Computed properties of CsTlZrBr6 (R3)

CsTlZrBr6 was modelled from Tl2ZrBr6 (R-3; itself a constructed crystal) by replacing 50% of the Tl by Cs in an ordered pattern.

Method
Our DFT code relaxed the cell in r2SCAN+rVV10, with our DFT code's soft PAW datasets, plane waves to 500 eV, Gaussian smearing of 0.02 eV. That geometry also served for the hybrid HSE06 (our DFT code). A copy was also relaxed with rVV10 (our DFT code).

Computing times, on virtual CPUs of a shared AMD EPYC server
Method | k-points | One run
r2SCAN+rVV10 (our DFT code) | 4×4×4 | 38 s on 1 CPU
r2SCAN+rVV10 (VASP) | 4×4×4 | not given
rVV10 (our DFT code) | 4×4×4 | 27 s on 1 CPU
r2SCAN (GPAW) | 4×4×4 | not given
mTASK (VASP) | 4×4×4 | not given
M08-HX (VASP) | 2×2×2 | not given
HSE06 (our DFT code) | 2×2×2 | 31 s on 1 CPU
HSE06+BSE (VASP) | 4×4×4 | not given
One run is the wall time to compute the 9-atom cell from scratch, at fixed geometry with those k-points, plus any analysis of its bands, orbitals and charges, which differs between methods. The time of a method with +BSE in its name includes its semilocal bands and screening, but not the run whose gap it borrows.

Spin-orbit coupling is left out of the properties listed below, though the crystal holds Tl. The formation energy's elemental references include the Br2 molecule.

Structure
The crystal is trigonal (R3). Its primitive cell in extended XYZ format, in Å:
9
Lattice="3.7575 2.1694 6.1231 -3.7575 2.1694 6.1231 0 -4.3388 6.1231" pbc="T T T"
Br -0.238 2.202 10.705
Br 0.118 -2.192 7.606
Br 2.026 -0.895 10.705
Br -1.958 0.994 7.606
Br -1.788 -1.307 10.705
Br 1.839 1.198 7.606
Zr 0 0 18.341
Cs 0 0 13.752
Tl 0 0 4.821

Stability
At 0 K, r2SCAN+rVV10 finds no imaginary vibration at the zone centre, though rVV10 finds a vibration that is very soft or unstable.

Properties
Property | Method and value
Band gap (eV) | r2SCAN+rVV10 gives 3.01, HSE06 gives 3.73, rVV10 gives 2.51
Formation energy (eV/atom) | r2SCAN+rVV10 gives −1.844, rVV10 gives −1.718
Volume per atom (Å³) | r2SCAN+rVV10 gives 33.28, rVV10 gives 33.62
Harmonic-mean electron mass (m_e) | r2SCAN+rVV10 gives 1.582, rVV10 gives 1.708

In r2SCAN+rVV10 the gap is direct; the valence edge is mainly Br p; the conduction edge is mainly Zr d. M08-HX typically makes a semiconductor's gap 2.1 eV too wide. The hybrid M08-HX in the program VASP disagrees on the band gap, giving 6.24 eV. LDA in the program GPAW disagrees on the volume per atom, giving 30.92 Å³. Excitons were added by the Bethe-Salpeter equation (HSE06+BSE, in VASP), on r2SCAN bands moved rigidly to the gap of HSE06. In tests, such excitons' binding energies lay 10 to 90% above those of published calculations. The ions are held still. In a polar crystal their screening weakens the real binding, at times severalfold if it is well under 1 eV. The equation's k-mesh and limited bands can put its refractive index 5% off, or 10% near the absorption edge. HSE06's gap is often 1 to 3 eV too narrow in a wide-gap crystal, and about 1 eV in a thin film, which puts the excitons too low by as much, and an index up to 15% too high. In HSE06+BSE, the lowest direct exciton's binding energy is 1.11 eV, the lowest bright exciton's energy is 2.94 eV and the mean refractive index at 589 nm is 2.28. The binding energy counts from the smallest direct gap, and that exciton is dark or weak.